Relaxed point defects in OsMg17S18 (Pmmm)

Each is one defect in a periodic cell, named by the atoms that it adds and removes. Nearby atoms may have rearranged, and its site needn't be the most stable one. Unless it was free, the lattice is the bulk crystal's, which may come from another functional.

One S vacancy (Mg51Os3S53, charge +2), loosely relaxed in r2SCAN+rVV10:
107
Lattice="0 -10.9288 0 -11.016 0 0 0 0 -15.4749" pbc="T T T"
S -10.964 -7.265 -13.009
S -7.394 -7.263 -13.011
S -3.672 -7.303 -12.951
S -10.964 -3.672 -13.01
S -7.393 -3.669 -13.012
S -3.672 -3.631 -12.951
S -7.334 -0.004 -13.013
S -3.67 -0.003 -13.007
S -0.009 -0.002 -13.013
Mg -9.178 -9.159 -12.928
Mg -5.494 -9.151 -12.91
Mg -1.847 -9.149 -12.91
Mg -5.506 -5.466 -12.92
Mg -1.837 -5.467 -12.922
Mg -9.18 -1.778 -12.926
Mg -5.495 -1.784 -12.907
Mg -1.847 -1.786 -12.91
Mg -9.179 -5.467 -12.709
S -5.521 -5.468 -10.356
S -1.821 -5.467 -10.357
S -9.179 -9.112 -10.35
S -5.513 -9.109 -10.349
S -1.832 -9.112 -10.349
Mg -7.337 -7.304 -10.32
Mg -3.671 -7.285 -10.333
Mg -0.007 -7.307 -10.32
S -9.182 -5.468 -10.281
Mg -7.339 -3.63 -10.322
Mg -3.673 -3.649 -10.334
Mg -0.007 -3.627 -10.321
S -9.18 -1.822 -10.349
S -5.512 -1.825 -10.347
S -1.833 -1.823 -10.349
Mg -11.014 -0.003 -10.328
Mg -7.345 -0.004 -10.327
Mg -3.674 -0.003 -10.33
Mg -9.181 -9.116 -7.739
Mg -5.508 -9.112 -7.739
Mg -1.834 -9.112 -7.738
S -7.341 -7.294 -7.739
S -3.672 -7.288 -7.74
S -0.003 -7.293 -7.74
Mg -9.178 -5.467 -7.739
Mg -5.51 -5.467 -7.738
Mg -1.835 -5.468 -7.739
S -7.34 -3.64 -7.741
S -3.672 -3.647 -7.742
S -0.003 -3.642 -7.74
Mg -9.181 -1.819 -7.74
Mg -5.507 -1.822 -7.739
Mg -1.835 -1.822 -7.739
S -7.343 -0.004 -7.738
S -3.671 -0.002 -7.739
S -0.001 -0.003 -7.74
Mg -7.336 -7.306 -5.159
Mg -0.007 -7.307 -5.16
S -9.18 -5.468 -5.197
Mg -7.338 -3.628 -5.159
Mg -0.007 -3.627 -5.159
Mg -11.014 -0.003 -5.151
S -9.179 -9.113 -5.129
S -5.511 -9.112 -5.13
S -1.833 -9.113 -5.129
Mg -3.672 -7.286 -5.146
S -5.522 -5.467 -5.12
S -1.822 -5.467 -5.121
Mg -3.673 -3.648 -5.147
S -9.179 -1.821 -5.13
S -5.512 -1.823 -5.131
S -1.832 -1.823 -5.129
Mg -7.345 -0.003 -5.149
Mg -3.672 -0.004 -5.148
Mg -9.179 -5.467 -2.768
Mg -9.177 -9.157 -2.552
Mg -5.495 -9.15 -2.569
Mg -1.848 -9.149 -2.569
Mg -5.506 -5.467 -2.557
Mg -1.837 -5.468 -2.559
Mg -9.179 -1.778 -2.553
Mg -5.495 -1.785 -2.571
Mg -1.848 -1.785 -2.569
S -10.965 -7.266 -2.469
S -7.394 -7.262 -2.47
S -3.671 -7.303 -2.528
S -10.965 -3.672 -2.468
S -7.393 -3.67 -2.471
S -3.671 -3.632 -2.529
S -7.334 -0.004 -2.465
S -3.672 -0.003 -2.471
S -0.008 -0.002 -2.466
Os -0.005 -10.927 -0.001
S -5.472 -9.362 -0.002
S -9.179 -9.297 -0.002
S -1.873 -9.348 -0.002
Mg -7.144 -7.587 -0.004
Mg -0.196 -7.588 -0.001
Mg -3.672 -7.279 -0.002
S -5.569 -5.466 0
S -1.776 -5.469 -0.004
Mg -3.675 -3.656 -0.002
Mg -0.199 -3.353 -0.001
Mg -7.149 -3.338 -0.004
S -9.188 -1.638 -0.002
S -5.464 -1.576 -0.002
S -1.867 -1.581 -0.002
Os -7.35 -0.008 -0.001
Os -3.659 -0.003 -0.001

One S vacancy (Mg51Os3S53, charge -2), relaxed in r2SCAN+rVV10:
107
Lattice="0 -10.9288 0 -11.016 0 0 0 0 -15.4749" pbc="T T T"
Mg -9.167 -9.155 -13.665
S -0.003 -10.883 -13.052
S -7.333 -10.891 -13.045
Mg -9.18 -1.759 -12.975
Mg -5.507 -1.801 -13.006
Mg -1.832 -1.793 -13.014
S -3.672 -0.024 -13
Mg -5.51 -9.14 -12.929
Mg -1.827 -9.135 -12.935
S -11.011 -7.299 -12.896
S -7.355 -7.308 -12.908
S -3.674 -7.316 -12.897
Mg -9.184 -5.485 -12.937
Mg -5.523 -5.48 -12.919
Mg -1.825 -5.482 -12.92
S -3.675 -3.69 -12.863
S -11.003 -3.637 -12.92
S -7.362 -3.641 -12.915
Mg -10.979 -10.86 -10.386
Mg -7.382 -10.861 -10.38
S -9.182 -1.785 -10.358
S -5.53 -1.788 -10.358
S -1.814 -1.785 -10.362
Mg -3.672 -0.009 -10.353
S -9.18 -9.091 -10.264
S -5.497 -9.111 -10.322
S -1.85 -9.111 -10.322
Mg -10.99 -7.306 -10.344
Mg -7.375 -7.308 -10.344
Mg -3.673 -7.278 -10.332
S -5.523 -5.463 -10.314
S -1.829 -5.459 -10.312
S -9.182 -5.442 -10.32
Mg -7.35 -3.621 -10.347
Mg -3.673 -3.627 -10.347
Mg 0 -3.62 -10.347
S -3.673 -10.926 -7.737
Mg -9.181 -9.103 -7.737
Mg -5.516 -9.104 -7.737
Mg -1.83 -9.107 -7.737
S -7.332 -7.264 -7.737
S -3.673 -7.278 -7.737
S -0.016 -7.264 -7.737
Mg -9.181 -5.459 -7.737
Mg -5.518 -5.457 -7.737
Mg -1.828 -5.454 -7.737
S -11.009 -3.615 -7.738
S -7.352 -3.616 -7.738
S -3.673 -3.614 -7.738
Mg -9.181 -1.779 -7.737
Mg -5.523 -1.792 -7.737
Mg -1.822 -1.791 -7.737
S -7.332 0 -7.737
S -0.014 0.001 -7.737
S -9.18 -9.091 -5.211
S -5.497 -9.111 -5.153
S -1.85 -9.111 -5.152
S -5.523 -5.463 -5.16
S -1.829 -5.459 -5.163
S -9.182 -5.443 -5.155
Mg -10.978 -10.86 -5.089
Mg -7.382 -10.862 -5.095
Mg -10.99 -7.306 -5.13
Mg -7.375 -7.308 -5.13
Mg -3.673 -7.278 -5.142
Mg -7.35 -3.621 -5.128
Mg -3.673 -3.627 -5.128
Mg 0 -3.62 -5.128
S -9.181 -1.785 -5.117
S -5.53 -1.788 -5.117
S -1.814 -1.785 -5.113
Mg -3.672 -0.009 -5.122
S -11.012 -7.298 -2.578
S -7.355 -7.309 -2.566
S -3.674 -7.316 -2.578
Mg -5.523 -5.48 -2.555
Mg -1.825 -5.482 -2.555
S -3.675 -3.69 -2.612
S -11.003 -3.637 -2.555
S -7.362 -3.641 -2.56
Mg -5.51 -9.14 -2.545
Mg -1.827 -9.135 -2.539
Mg -9.184 -5.485 -2.537
Mg -9.18 -1.759 -2.5
Mg -5.507 -1.801 -2.469
Mg -1.832 -1.793 -2.461
S -3.672 -0.024 -2.475
S -7.333 -10.891 -2.43
S -0.003 -10.884 -2.422
Mg -9.167 -9.155 -1.809
Os -10.782 -10.392 0
Os -7.55 -10.438 0.001
S -5.41 -9.393 0
S -1.933 -9.407 0.001
Mg -7.234 -7.526 0.001
Mg -0.095 -7.529 0
Mg -3.666 -7.405 0
S -5.52 -5.576 0
S -1.823 -5.582 0
S -9.183 -5.485 0
Mg -3.686 -3.728 0
Mg -7.328 -3.609 0
Mg -0.039 -3.611 0
S -5.418 -1.931 0
S -1.963 -1.944 0
S -9.177 -1.47 0
Os -3.676 -0.101 0

One S vacancy (Mg51Os3S53, charge -1, atomic moments summing to 1 μB), loosely relaxed in r2SCAN+rVV10:
107
Lattice="0 -10.9288 0 -11.016 0 0 0 0 -15.4749" pbc="T T T"
Mg -9.165 -9.193 -13.553
S -11.014 -10.906 -13.047
S -7.339 -10.909 -13.032
Mg -9.181 -1.784 -12.953
Mg -5.508 -1.802 -12.972
Mg -1.837 -1.8 -12.986
S -3.672 -0.013 -13.005
Mg -5.509 -9.142 -12.914
Mg -1.829 -9.14 -12.917
S -11.004 -7.319 -12.923
S -7.359 -7.324 -12.933
S -3.672 -7.313 -12.913
Mg -9.185 -5.493 -12.928
Mg -5.519 -5.483 -12.918
Mg -1.829 -5.483 -12.921
S -3.681 -3.672 -12.89
S -11.005 -3.644 -12.937
S -7.361 -3.646 -12.934
Mg -10.978 -10.87 -10.362
Mg -7.38 -10.871 -10.355
S -9.18 -1.793 -10.354
S -5.525 -1.791 -10.357
S -1.819 -1.787 -10.364
S -9.18 -9.1 -10.27
S -5.5 -9.11 -10.324
S -1.846 -9.111 -10.325
Mg -10.988 -7.311 -10.345
Mg -7.376 -7.312 -10.344
Mg -3.672 -7.28 -10.331
S -5.523 -5.464 -10.331
S -1.827 -5.46 -10.331
S -9.182 -5.447 -10.331
Mg -7.348 -3.624 -10.343
Mg -3.673 -3.627 -10.349
Mg 0 -3.622 -10.344
Mg -3.672 -0.002 -10.341
S -3.672 -10.927 -7.737
Mg -9.182 -9.1 -7.738
Mg -5.515 -9.105 -7.738
Mg -1.829 -9.107 -7.738
S -7.332 -7.268 -7.737
S -3.673 -7.279 -7.737
S -0.015 -7.265 -7.737
Mg -9.18 -5.461 -7.737
Mg -5.516 -5.46 -7.738
Mg -1.832 -5.457 -7.738
S -11.014 -3.623 -7.738
S -7.346 -3.622 -7.737
S -3.674 -3.617 -7.737
Mg -9.182 -1.793 -7.738
Mg -5.522 -1.794 -7.737
Mg -1.823 -1.795 -7.738
S -7.337 -0.001 -7.737
S -0.009 -0.001 -7.737
S -9.179 -9.1 -5.205
S -5.5 -9.11 -5.151
S -1.846 -9.112 -5.15
Mg -10.978 -10.87 -5.113
Mg -7.38 -10.871 -5.119
Mg -10.988 -7.311 -5.129
Mg -7.376 -7.312 -5.13
Mg -3.672 -7.28 -5.143
S -5.523 -5.465 -5.144
S -1.827 -5.46 -5.145
S -9.182 -5.447 -5.144
Mg -7.349 -3.624 -5.131
Mg -3.673 -3.628 -5.126
Mg 0 -3.622 -5.13
S -9.18 -1.793 -5.121
S -5.525 -1.792 -5.118
S -1.819 -1.787 -5.111
Mg -3.673 -0.002 -5.133
Mg -5.508 -9.142 -2.56
Mg -1.829 -9.139 -2.558
S -11.005 -7.318 -2.551
S -3.673 -7.313 -2.561
Mg -5.519 -5.483 -2.557
Mg -1.829 -5.483 -2.554
S -3.681 -3.672 -2.585
S -7.359 -7.325 -2.541
Mg -9.185 -5.493 -2.547
S -11.005 -3.644 -2.537
S -7.361 -3.646 -2.54
Mg -9.181 -1.784 -2.522
Mg -5.508 -1.802 -2.503
Mg -1.837 -1.801 -2.489
S -3.671 -0.013 -2.47
S -11.014 -10.906 -2.428
S -7.339 -10.91 -2.442
Mg -9.165 -9.193 -1.921
Os -10.726 -10.451 0
Os -7.573 -10.513 0
S -5.451 -9.35 0
S -1.871 -9.355 0
Mg -7.236 -7.472 0
Mg -0.09 -7.467 0
Mg -3.67 -7.374 0
S -9.18 -5.518 0
S -5.502 -5.524 0
S -1.849 -5.543 0
Mg -7.298 -3.667 0
Mg -0.073 -3.673 0
Mg -3.698 -3.631 0
S -1.936 -1.852 0
S -5.492 -1.769 0
S -9.184 -1.467 0
Os -3.662 -0.029 0

One S vacancy (Mg51Os3S53, charge -3, atomic moments summing to 0.7 μB), loosely relaxed in r2SCAN+rVV10:
107
Lattice="0 -10.9288 0 -11.016 0 0 0 0 -15.4749" pbc="T T T"
Mg -9.173 -9.115 -13.684
S -7.329 -10.905 -13.041
S -0.01 -10.898 -13.049
Mg -1.813 -9.141 -12.955
Mg -5.509 -1.794 -13.026
Mg -1.832 -1.787 -13.029
Mg -9.18 -1.748 -12.981
S -3.674 -0.029 -12.997
Mg -5.526 -9.143 -12.948
S -7.347 -7.288 -12.873
S -3.672 -7.323 -12.891
S 0 -7.283 -12.868
Mg -9.182 -5.479 -12.938
Mg -5.524 -5.483 -12.923
Mg -1.821 -5.483 -12.922
S -3.673 -3.702 -12.851
S -11.002 -3.634 -12.907
S -7.361 -3.639 -12.903
Mg -10.982 -10.861 -10.41
Mg -7.379 -10.864 -10.404
S -9.183 -1.78 -10.351
S -5.525 -1.789 -10.352
S -1.82 -1.785 -10.355
Mg -3.674 -0.01 -10.364
S -9.18 -9.093 -10.257
S -5.495 -9.112 -10.322
S -1.852 -9.112 -10.322
Mg -10.989 -7.303 -10.341
Mg -7.373 -7.304 -10.341
Mg -3.674 -7.28 -10.335
S -5.518 -5.457 -10.302
S -1.831 -5.456 -10.301
S -9.18 -5.433 -10.308
Mg -7.348 -3.613 -10.347
Mg -3.672 -3.626 -10.345
Mg -0.001 -3.613 -10.347
S -7.333 -10.925 -7.737
S -3.672 -10.926 -7.737
S -0.014 -10.925 -7.737
Mg -9.182 -9.109 -7.737
Mg -5.515 -9.11 -7.737
Mg -1.831 -9.111 -7.738
S -7.331 -7.265 -7.736
S -3.673 -7.28 -7.737
S -0.016 -7.263 -7.737
Mg -9.18 -5.452 -7.738
Mg -5.514 -5.454 -7.738
Mg -1.833 -5.45 -7.738
S -11.011 -3.611 -7.738
S -7.348 -3.611 -7.737
S -3.675 -3.607 -7.738
Mg -9.181 -1.772 -7.738
Mg -5.524 -1.785 -7.737
Mg -1.821 -1.786 -7.737
S -9.179 -9.093 -5.218
S -5.495 -9.113 -5.153
S -1.852 -9.112 -5.153
S -5.518 -5.457 -5.174
S -1.831 -5.456 -5.174
S -9.181 -5.433 -5.168
Mg -10.981 -10.861 -5.064
Mg -7.379 -10.864 -5.071
Mg -10.989 -7.303 -5.132
Mg -7.373 -7.304 -5.132
Mg -3.674 -7.28 -5.139
Mg -7.348 -3.613 -5.128
Mg -3.672 -3.626 -5.129
Mg -0.001 -3.613 -5.127
S -9.182 -1.78 -5.125
S -5.525 -1.789 -5.122
S -1.82 -1.785 -5.12
Mg -3.674 -0.01 -5.11
S -7.347 -7.289 -2.599
S -3.672 -7.323 -2.583
S -0.002 -7.282 -2.606
Mg -5.524 -5.483 -2.552
Mg -1.821 -5.483 -2.552
S -3.673 -3.702 -2.624
S -11.002 -3.635 -2.567
S -7.361 -3.639 -2.571
Mg -5.525 -9.143 -2.526
Mg -1.813 -9.141 -2.52
Mg -9.182 -5.479 -2.537
Mg -9.181 -1.749 -2.494
S -3.673 -0.029 -2.477
S -7.33 -10.904 -2.434
S -0.01 -10.899 -2.427
Mg -5.509 -1.793 -2.448
Mg -1.832 -1.787 -2.446
Mg -9.172 -9.116 -1.791
Os -7.618 -10.391 0.001
Os -10.733 -10.347 -0.001
S -1.936 -9.454 0
S -5.418 -9.443 0.001
Mg -7.306 -7.543 0.001
Mg -3.669 -7.462 0
Mg -0.026 -7.536 0
S -5.526 -5.621 0
S -1.816 -5.619 0
S -9.18 -5.4 -0.001
Mg -3.678 -3.787 0
Mg -7.339 -3.571 0.001
Mg -0.02 -3.573 0
S -5.383 -2 0
S -1.983 -1.995 0
S -9.186 -1.453 0
Os -3.68 -0.13 0

One Mg vacancy (Mg50Os3S54, charge -2), loosely relaxed in r2SCAN+rVV10:
107
Lattice="0 -10.9288 0 -11.016 0 0 0 0 -15.4749" pbc="T T T"
Mg -9.237 -9.085 -12.999
Mg -5.509 -9.138 -12.968
Mg -1.778 -9.086 -13
Mg -9.222 -5.5 -12.973
Mg -1.793 -5.499 -12.974
Mg -9.177 -1.794 -12.959
Mg -5.509 -1.784 -12.957
Mg -1.839 -1.794 -12.961
S -7.352 -0.002 -13.001
S -3.665 -0.001 -13.002
S 0.001 -0.002 -13
S -7.337 -7.297 -12.914
S -3.68 -7.296 -12.915
Mg -5.509 -5.463 -12.938
S -7.342 -3.628 -12.897
S -3.676 -3.629 -12.896
S 0.001 -3.623 -12.898
S 0 -7.287 -12.844
Mg -0.002 -10.918 -10.357
Mg -11.015 -7.288 -10.364
Mg -7.347 -0.001 -10.359
Mg -3.668 0.001 -10.359
S -9.168 -9.132 -10.324
S -5.509 -9.12 -10.337
S -1.848 -9.129 -10.324
Mg -7.353 -7.294 -10.349
Mg -3.664 -7.293 -10.349
S -9.166 -5.451 -10.313
S -5.51 -5.468 -10.322
S -1.85 -5.453 -10.313
Mg -7.345 -3.635 -10.345
Mg -3.672 -3.638 -10.344
Mg -0.001 -3.643 -10.343
S -9.184 -1.806 -10.327
S -5.507 -1.806 -10.328
S -1.834 -1.807 -10.328
S 0.001 -10.927 -7.74
Mg -9.181 -9.113 -7.74
Mg -5.508 -9.118 -7.74
Mg -1.836 -9.115 -7.74
S -7.338 -7.292 -7.74
S -3.677 -7.293 -7.739
S -0.001 -7.289 -7.738
Mg -9.178 -5.465 -7.739
Mg -5.507 -5.463 -7.74
Mg -1.84 -5.464 -7.739
S -7.341 -3.633 -7.741
S -3.676 -3.631 -7.74
S 0.001 -3.637 -7.74
Mg -9.182 -1.81 -7.739
Mg -5.509 -1.808 -7.74
Mg -1.833 -1.809 -7.739
S -7.343 0.001 -7.741
S -3.675 -0.001 -7.74
S -9.169 -9.131 -5.155
S -1.847 -9.127 -5.156
S -9.167 -5.453 -5.166
S -5.51 -5.467 -5.158
S -1.848 -5.454 -5.167
S -9.184 -1.806 -5.152
S -5.507 -1.806 -5.152
S -1.833 -1.807 -5.151
Mg -0.002 -10.918 -5.123
S -5.508 -9.121 -5.142
Mg -11.015 -7.288 -5.115
Mg -7.352 -7.294 -5.131
Mg -3.664 -7.293 -5.131
Mg -7.346 -3.636 -5.135
Mg -3.671 -3.638 -5.135
Mg 0 -3.643 -5.137
Mg -7.347 -0.001 -5.122
Mg -3.667 0 -5.122
S -7.337 -7.298 -2.566
S -3.68 -7.295 -2.565
S 0.001 -7.286 -2.638
S -7.342 -3.627 -2.584
S -3.676 -3.63 -2.584
S 0.001 -3.623 -2.584
Mg -9.238 -9.084 -2.48
Mg -5.507 -9.138 -2.51
Mg -1.778 -9.085 -2.479
Mg -9.222 -5.499 -2.505
Mg -5.509 -5.463 -2.542
Mg -1.793 -5.499 -2.505
Mg -9.177 -1.793 -2.52
Mg -5.508 -1.783 -2.523
Mg -1.839 -1.794 -2.519
S -7.352 0 -2.479
S -3.664 0 -2.479
S 0 -0.001 -2.48
Os -11 -10.888 -0.003
S -9.076 -9.353 -0.002
S -5.517 -9.37 -0.002
S -1.934 -9.37 -0.002
Mg -7.472 -7.3 -0.002
Mg -3.536 -7.309 -0.002
S -5.501 -5.53 -0.002
S -9.117 -5.363 -0.001
S -1.903 -5.365 -0.002
Mg -0.003 -3.692 -0.003
Mg -7.331 -3.622 -0.002
Mg -3.683 -3.617 -0.002
S -5.51 -1.756 -0.002
S -9.231 -1.636 -0.002
S -1.785 -1.618 -0.002
Os -7.352 -0.055 -0.003
Os -3.683 -0.049 -0.003

One Os vacancy (Mg51Os2S54, charge -2), relaxed in r2SCAN+rVV10:
107
Lattice="0 -10.9288 0 -11.016 0 0 0 0 -15.4749" pbc="T T T"
Mg -9.214 -9.171 -12.988
Mg -1.803 -9.171 -12.988
Mg -9.213 -1.758 -12.988
Mg -1.802 -1.759 -12.988
S -7.34 0 -13.001
S -3.675 -0.001 -13.001
Mg -5.507 -9.127 -12.947
S -7.332 -7.287 -12.887
S -3.683 -7.285 -12.887
S -0.001 -7.287 -12.896
Mg -9.176 -5.465 -12.926
Mg -5.509 -5.465 -12.899
Mg -1.839 -5.464 -12.926
S -11.014 -3.642 -12.896
S -7.333 -3.643 -12.887
S -3.684 -3.644 -12.887
Mg -5.508 -1.803 -12.947
S 0 0 -12.816
S -9.162 -9.103 -10.312
S -5.509 -9.126 -10.327
S -1.854 -9.103 -10.312
Mg -7.345 -7.292 -10.335
Mg -3.671 -7.292 -10.336
Mg 0.001 -7.302 -10.338
S -9.184 -5.464 -10.314
S -5.508 -5.464 -10.301
S -1.832 -5.465 -10.314
Mg -7.345 -3.637 -10.336
Mg -3.671 -3.636 -10.336
Mg -0.001 -3.627 -10.338
S -9.162 -1.826 -10.313
S -5.508 -1.802 -10.327
S -1.854 -1.825 -10.313
Mg -7.356 0 -10.348
Mg -3.661 0 -10.348
Mg 0 0 -10.347
Mg -9.178 -9.113 -7.737
Mg -5.508 -9.115 -7.737
Mg -1.838 -9.113 -7.737
S -7.34 -7.288 -7.738
S -3.675 -7.288 -7.738
S 0 -7.287 -7.738
Mg -9.18 -5.464 -7.738
Mg -5.508 -5.464 -7.738
Mg -1.836 -5.464 -7.738
S -7.34 -3.641 -7.738
S -3.676 -3.641 -7.739
S 0.001 -3.641 -7.739
Mg -9.177 -1.815 -7.737
Mg -5.508 -1.813 -7.738
Mg -1.838 -1.816 -7.737
S -7.339 0.001 -7.739
S -3.676 0 -7.739
S 0 0 -7.739
S -9.161 -9.102 -5.162
S -1.854 -9.103 -5.162
S -9.183 -5.464 -5.161
S -5.508 -5.464 -5.174
S -1.832 -5.465 -5.161
S -9.162 -1.826 -5.162
S -1.854 -1.825 -5.162
S -5.508 -9.126 -5.148
Mg -7.345 -7.292 -5.141
Mg -3.67 -7.292 -5.141
Mg 0.001 -7.302 -5.139
Mg -7.345 -3.637 -5.141
Mg -3.67 -3.636 -5.141
Mg 0 -3.626 -5.139
S -5.508 -1.802 -5.148
Mg -7.355 0 -5.129
Mg -3.66 0.001 -5.129
Mg 0.001 0.001 -5.13
S 0 0 -2.661
S -7.332 -7.286 -2.59
S -3.683 -7.284 -2.59
S -0.001 -7.286 -2.581
Mg -5.508 -5.464 -2.577
S -11.014 -3.642 -2.58
S -7.332 -3.642 -2.59
S -3.684 -3.642 -2.589
Mg -9.214 -9.17 -2.487
Mg -1.802 -9.17 -2.488
Mg -5.507 -9.126 -2.528
Mg -9.175 -5.465 -2.55
Mg -1.839 -5.463 -2.549
Mg -9.213 -1.758 -2.487
Mg -5.508 -1.802 -2.528
Mg -1.802 -1.758 -2.487
S -7.34 0.001 -2.476
S -3.675 0 -2.476
Os -3.649 -10.927 -0.001
S -5.509 -9.337 0
S -9.046 -9.098 0
S -1.969 -9.096 0
Mg 0 -7.418 -0.001
Mg -7.361 -7.299 -0.001
Mg -3.657 -7.301 -0.001
S -9.21 -5.462 0
S -5.506 -5.464 0
S -1.807 -5.466 0
Mg -7.358 -3.629 -0.001
Mg -3.654 -3.628 -0.001
Mg 0 -3.51 -0.001
S -9.046 -1.833 0
S -1.969 -1.829 0
S -5.507 -1.591 -0.001
Os -7.367 -0.001 -0.001

One interstitial S atom (Mg51Os3S55, charge -2), loosely relaxed in r2SCAN+rVV10:
109
Lattice="0 -10.9288 0 -11.016 0 0 0 0 -15.4749" pbc="T T T"
Mg -7.381 -7.421 -15.465
Mg -3.545 -3.458 -15.461
Mg -0.024 -3.451 -15.463
S -1.76 -1.489 -15.45
S -5.458 -2.013 -15.384
Os -10.738 -0.112 -15.345
S -0.187 -8.906 -14.606
Mg -9.323 -9.085 -13.066
Mg -1.967 -9.074 -13.087
Mg -5.533 -9.16 -12.99
Mg -9.114 -1.857 -12.975
S -7.314 -0.076 -13.049
S -3.681 -0.027 -13.04
S -7.367 -7.32 -12.888
S -3.721 -7.25 -12.877
Mg -5.528 -5.478 -12.905
S -7.329 -3.684 -12.853
S -11.011 -3.599 -12.914
S -3.649 -3.64 -12.873
Mg -5.502 -1.824 -12.905
Mg -1.81 -1.785 -12.911
S -10.897 -0.23 -12.875
Mg -9.164 -5.423 -12.844
Mg -1.847 -5.408 -12.819
S 0.001 -6.931 -12.61
Mg -10.979 -10.927 -10.36
Mg -3.658 -10.921 -10.351
S -1.837 -9.122 -10.371
Mg -7.355 -0.01 -10.379
S -9.166 -9.12 -10.337
S -5.509 -9.134 -10.339
Mg -11.011 -7.251 -10.251
Mg -7.358 -7.301 -10.336
Mg -3.663 -7.29 -10.334
S -5.506 -5.469 -10.292
Mg -11.002 -3.634 -10.336
Mg -7.332 -3.639 -10.28
Mg -3.667 -3.626 -10.295
S -9.146 -1.833 -10.278
S -5.493 -1.811 -10.305
S -1.832 -1.801 -10.295
S -9.134 -5.423 -10.214
S -1.875 -5.412 -10.216
Mg -1.831 -9.12 -7.751
S -11.009 -10.918 -7.73
S -7.337 -10.928 -7.732
S -3.661 -10.92 -7.73
Mg -9.169 -9.12 -7.75
Mg -5.508 -9.121 -7.743
S -7.338 -7.3 -7.724
S -3.667 -7.301 -7.733
S 0.001 -7.296 -7.705
Mg -5.506 -5.459 -7.736
Mg -9.163 -5.449 -7.707
Mg -1.84 -5.441 -7.713
S -11.01 -3.626 -7.716
S -7.326 -3.625 -7.7
S -3.672 -3.619 -7.703
Mg -9.172 -1.816 -7.738
Mg -5.499 -1.808 -7.714
Mg -1.824 -1.807 -7.727
S -5.506 -9.123 -5.156
Mg -3.684 -7.279 -5.166
S -9.183 -5.466 -5.152
S -5.512 -5.45 -5.193
S -1.826 -5.449 -5.17
S -5.494 -1.823 -5.158
Mg -11 -10.916 -5.11
S -9.173 -9.126 -5.136
S -1.829 -9.124 -5.116
Mg -7.331 -7.295 -5.139
Mg 0 -7.296 -5.119
Mg -11.013 -3.627 -5.139
Mg -7.323 -3.633 -5.144
Mg -3.672 -3.618 -5.126
S -9.182 -1.812 -5.147
S -1.812 -1.792 -5.132
Mg -7.315 -0.026 -5.133
Mg -3.682 -0.013 -5.125
S -3.726 -7.188 -2.684
S -7.347 -7.29 -2.596
S -0.011 -7.271 -2.557
Mg -9.156 -5.453 -2.566
Mg -5.519 -5.446 -2.587
Mg -1.866 -5.441 -2.603
S -7.322 -3.661 -2.607
S -3.649 -3.606 -2.563
S -0.007 -3.638 -2.566
Mg -9.159 -9.143 -2.526
Mg -5.469 -9.117 -2.528
Mg -1.844 -9.126 -2.482
Mg -9.164 -1.792 -2.549
Mg -1.822 -1.75 -2.509
S -7.302 -0.061 -2.547
S -3.711 -0.049 -2.533
S -10.992 -10.905 -2.383
Mg -5.51 -1.803 -2.435
S -2.657 -9.151 -0.222
S -8.767 -9.617 -0.114
Mg -0.034 -6.853 -0.07
S -9.083 -1.92 -0.076
Os -7.204 -0.333 -0.108
Os -3.808 -0.195 -0.082
S -5.647 -9.458 -0.044
Mg -3.771 -7.113 -0.035
S -9.115 -5.473 0.001
S -5.587 -5.536 -0.002
S -1.898 -5.33 -0.001
Mg -7.316 -3.669 -0.004
